Relaxed structures from a DFT study of the aqueous cleavage of the Ge-Si bond of Ge(SiH3)3-SiH3 (a cluster model of SiGe) by water; 3 further explicit waters

They can include metastable forms and fragments. Learned potentials proposed many of the starting structures.

The reactants' complex (1 Ge, 20 H, 4 O and 4 Si atoms, singlet), relaxed in B3LYP-D4 in a continuum of water:
29
pbc="F F F"
Si -0.726 -0.005 1.68
Ge -1.447 -1.182 -0.271
Si -0.019 -3.071 -0.602
Si -3.662 -1.994 0.136
Si -1.498 0.127 -2.271
O 1.847 3.227 1.662
O 0.496 2.29 -0.547
O 3.64 1.164 1.368
O 2.438 0.416 -0.982
H 0.74 0.208 1.68
H -1.417 1.303 1.805
H -1.074 -0.828 2.87
H -0.477 -3.887 -1.757
H 0.003 -3.933 0.609
H 1.372 -2.615 -0.875
H -4.601 -0.863 0.361
H -3.682 -2.867 1.339
H -4.149 -2.783 -1.026
H -2.172 1.429 -2.039
H -2.276 -0.621 -3.295
H -0.137 0.363 -2.811
H 1.34 3.073 2.474
H 2.532 2.512 1.648
H 0.918 2.718 0.238
H 0.459 2.979 -1.227
H 3.281 0.827 0.508
H 4.547 1.444 1.173
H 2.049 -0.471 -0.945
H 1.674 1.041 -0.902

The products' complex (1 Ge, 20 H, 4 O and 4 Si atoms, singlet), relaxed in B3LYP-D4 in a continuum of water:
29
pbc="F F F"
Si 1.309 -1.152 -0.562
Ge 0.726 1.161 -0.245
Si -0.775 2.113 -1.861
Si 2.68 2.507 0.102
Si -2.012 -1.647 -2.906
O -0.135 1.288 1.389
O -0.485 -2.206 2.814
O -2.186 -0.542 1.442
O 1.224 -0.104 3.287
H 0.109 -2.023 -0.495
H 1.962 -1.322 -1.885
H 2.261 -1.564 0.502
H -0.198 2.008 -3.225
H -0.991 3.546 -1.532
H -2.085 1.414 -1.827
H 3.485 1.948 1.219
H 3.503 2.513 -1.135
H 2.292 3.902 0.435
H -1.745 -3.087 -3.142
H -0.749 -0.883 -3.049
H -3 -1.152 -3.896
H 0.784 0.476 2.612
H -1.647 -1.224 1.915
H 0.181 -1.513 3.055
H -0.83 -2.531 3.659
H -2.308 -0.893 0.546
H -2.549 -1.462 -1.536
H -0.934 0.702 1.391
H 2.109 -0.274 2.93

An intermediate (1 Ge, 20 H, 4 O and 4 Si atoms, singlet), relaxed in B3LYP-D4 in a continuum of water:
29
pbc="F F F"
Si -0.113 -2.075 -0.643
Ge -0.495 -0.618 1.233
Si -2.544 -1.078 2.402
Si 1.32 -0.053 2.702
Si 3.348 -0.124 -0.693
O -0.926 1.092 0.43
O -2.772 0.917 -1.331
O -0.83 1.262 -3.181
O 0.908 1.966 -1.12
H -1.435 -2.536 -1.14
H 0.598 -1.352 -1.72
H 0.671 -3.246 -0.183
H -2.813 0.001 3.384
H -3.665 -1.169 1.433
H -2.385 -2.374 3.107
H 2.216 0.938 2.066
H 2.051 -1.298 3.035
H 0.739 0.522 3.942
H 2.839 -1.25 0.206
H 4.646 0.148 0.063
H 3.939 -1.012 -1.787
H 1.215 2.875 -0.972
H -1.724 1.028 -0.221
H -2.168 1.009 -2.116
H -3.119 0.012 -1.372
H -0.146 1.579 -2.546
H -0.943 1.985 -3.817
H -0.158 1.484 -0.135
H 1.744 1.367 -1.028
